Relaxed surfaces of Sr3GeO5 (R3m)

Miller indices refer to the conventional cell with roughly a = 7.3 Å, c = 8.9 Å. A slab's termination, or an adsorbate's site, needn't be the most stable one. Unless it was free, the lattice is the bulk crystal's, which may come from another functional.

A (01-12) slab (3 Ge, 15 O and 9 Sr atoms), relaxed in r2SCAN+rVV10 with the first 11 atoms held:
27
Lattice="5.1539 0 0 0 7.4206 0 0 0 26.1169" pbc="T T F"
Sr 0.104 1.786 11.272
Sr 0.104 5.634 11.272
O 3.625 0 11.86
O 0.329 3.71 12.934
O 0.929 0 12.958
Sr 2.874 3.71 13.125
Ge 2.667 0 13.293
O 2.962 1.411 14.317
O 2.962 6.009 14.317
Sr 0.292 1.924 14.845
Sr 0.292 5.497 14.845
Sr 0.093 2.375 7.831
O 2.787 2.782 8.086
O 0.23 0.504 9.199
Sr 2.802 0.183 9.565
Ge 2.378 3.615 9.623
O 0.6 3.735 9.617
O 2.926 5.197 10.133
O 2.791 2.421 10.853
O 3.908 3.671 15.36
O 1.272 3.72 16.307
Sr 3.003 0.033 16.745
O 0.452 0.447 16.661
Ge 2.963 3.836 16.813
O 3.373 5.296 17.627
O 3.142 2.363 17.861
Sr 0.473 2.34 18.107

A (20-25) slab (7 Ge, 35 O and 21 Sr atoms), relaxed in r2SCAN+rVV10 with the first 27 atoms held:
63
Lattice="7.4206 0 0 -3.7103 12.147 0 0 0 27.9077" pbc="T T F"
Sr 3.71 4.487 11.989
Sr -1.786 10.455 12.045
Sr 1.786 10.455 12.045
O 3.71 0.184 12.111
O 3.71 6.964 12.247
Ge 0 4.537 12.251
O -1.411 5.58 12.473
O 1.411 5.58 12.473
O 3.71 12.027 12.629
Sr 0 7.727 13.505
Sr 1.786 1.548 13.561
Sr 5.634 1.548 13.561
O 0 3.424 13.627
Ge 3.71 7.777 13.767
O 0 10.204 13.763
O -2.299 8.82 13.989
O 2.299 8.82 13.989
O 3.71 3.121 14.145
Sr 3.71 10.967 15.02
Sr 1.924 4.789 15.077
Sr 5.497 4.789 15.077
O 3.71 6.665 15.142
O 0 1.298 15.279
Ge 0 11.017 15.283
O -1.411 12.061 15.505
O 1.411 12.061 15.505
O 0 6.361 15.661
Sr 0 10.798 8.596
O 3.71 7.78 8.976
O -2.193 10.315 9.149
O 2.193 10.315 9.149
O 3.71 0.816 9.254
Ge 3.71 9.505 9.417
Sr 0 1.814 10.373
O 0 4.121 10.565
Sr -1.923 7.283 10.611
Sr 1.923 7.283 10.611
Ge 3.71 1.446 10.855
O 2.271 2.411 11.244
O 5.149 2.411 11.244
O 0 8.607 11.191
O 3.71 9.272 11.185
Sr 3.71 2.13 16.495
Sr -1.924 8.017 16.511
Sr 1.924 8.017 16.511
O 3.71 4.49 16.681
O 0 9.898 16.736
Ge 0 2.042 16.828
O 1.415 3.053 17.068
O 6.005 3.053 17.068
O 3.71 9.826 17.152
Sr -1.842 11.386 17.902
Sr 1.842 11.386 17.902
O 0 0.841 18.198
Sr 0 5.234 18.216
Ge 3.71 5.377 18.188
O 2.224 6.339 18.169
O 5.197 6.339 18.169
O 3.71 0.709 18.631
O 3.71 4.119 19.433
Sr 1.911 2.566 19.511
Sr 5.51 2.566 19.511
O 0 3.651 19.927

A (22-43) slab (7 Ge, 35 O and 21 Sr atoms), relaxed in r2SCAN+rVV10 with the first 25 atoms held:
63
Lattice="7.1545 0 0 3.3062 12.2632 0 0 0 27.7816" pbc="T T F"
Sr 8.586 10.511 11.67
Ge 7.161 4.492 11.751
O 3.159 8.581 11.753
O 1.045 3.11 12.125
O 6.68 8.832 12.296
O 2.203 0.691 12.372
O 4.623 2.305 12.498
Sr 7.004 1.034 13.112
Sr 5.009 7.143 13.228
Sr 8.586 7.268 13.17
Ge 3.584 1.125 13.308
O 6.736 5.213 13.31
O 7.929 12.006 13.682
O 3.103 5.464 13.853
O 9.087 9.587 13.929
O 4.351 11.2 14.055
Sr 5.009 3.9 14.727
Sr 6.733 9.929 14.669
Sr 1.431 3.775 14.785
O 3.159 1.845 14.867
Ge 3.313 10.02 14.866
O 4.351 8.638 15.24
O 6.68 2.096 15.41
O 5.509 6.219 15.486
O 7.929 7.832 15.612
O 5.116 0.112 8.055
Sr 3.082 10.483 8.431
O 5.389 11.781 8.431
Ge 7.09 11.515 8.821
O 2.346 7.816 9.092
O 7.786 9.963 9.251
O 4.825 9.027 9.552
Sr 7.08 7.698 9.82
Sr 5.463 1.602 10.017
Sr 1.721 1.272 10.173
Ge 3.666 7.847 10.197
O 3.76 0.015 10.47
O 5.926 3.911 10.668
O 4.597 6.471 10.795
O 10.307 12.17 10.803
O 8.256 5.742 11.115
Sr 3.409 4.539 11.487
Sr 5.087 10.513 11.483
Sr 3.134 6.499 16.115
Sr 1.52 0.458 16.188
Sr 4.953 0.474 16.215
Ge 6.889 6.644 16.416
O 2.919 10.755 16.506
O 7.95 5.274 16.77
O 6.53 10.855 16.891
O 4.05 4.367 17.014
O 1.809 2.432 17.488
Sr 4.769 9.264 17.622
Sr 8.353 9.264 17.627
Sr 6.682 3.149 17.925
O 6.494 7.49 17.973
O 4.561 1.883 18.122
Ge 3.309 3.122 18.091
O 2.976 7.722 18.331
Sr 4.685 5.838 19.175
Sr 8.432 5.831 19.238
O 2.97 4.154 19.48
O 6.546 4.724 19.6

A (10-14) slab (5 Ge, 25 O and 15 Sr atoms), relaxed in r2SCAN+rVV10 with the first 19 atoms held:
45
Lattice="7.4206 0 0 0 9.0348 0 0 0 26.8151" pbc="T T F"
Ge 3.71 1.634 11.373
O 2.299 2.625 11.767
O 5.122 2.625 11.767
O 0 4.027 11.776
Sr 1.924 7.502 12.162
Sr 5.497 7.502 12.162
O 3.71 0.306 12.542
O 0 8.954 13.002
Sr 3.71 4.568 13.143
Ge 0 4.574 13.41
O 1.411 5.565 13.804
O 6.009 5.565 13.804
O 3.71 6.967 13.813
Sr 1.786 1.408 14.2
Sr 5.634 1.408 14.2
O 0 3.246 14.58
O 3.71 2.86 15.039
Sr 0 7.508 15.181
Ge 3.71 7.514 15.448
O 0 5.806 8.59
Sr 3.71 8.182 9.041
Ge 0 7.287 9.553
O 3.71 1.355 9.657
O 1.41 8.333 9.667
O 6.01 8.333 9.667
Sr 1.718 4.649 10.262
Sr 5.702 4.649 10.262
O 3.71 5.967 10.733
Sr 0 1.399 11.127
O 0 6.446 11.114
O 0 0.831 15.662
O 2.289 8.469 15.791
O 5.132 8.469 15.791
Sr 1.786 4.385 16.221
Sr 5.635 4.385 16.221
O 3.71 6.085 16.569
O 0 5.925 16.993
Ge 0 1.433 17.311
Sr 3.71 1.334 17.378
O 1.482 2.385 17.46
O 5.939 2.385 17.46
Sr 1.806 7.469 18.185
Sr 5.614 7.469 18.185
O 0 9.014 18.307
O 3.71 8.511 18.734
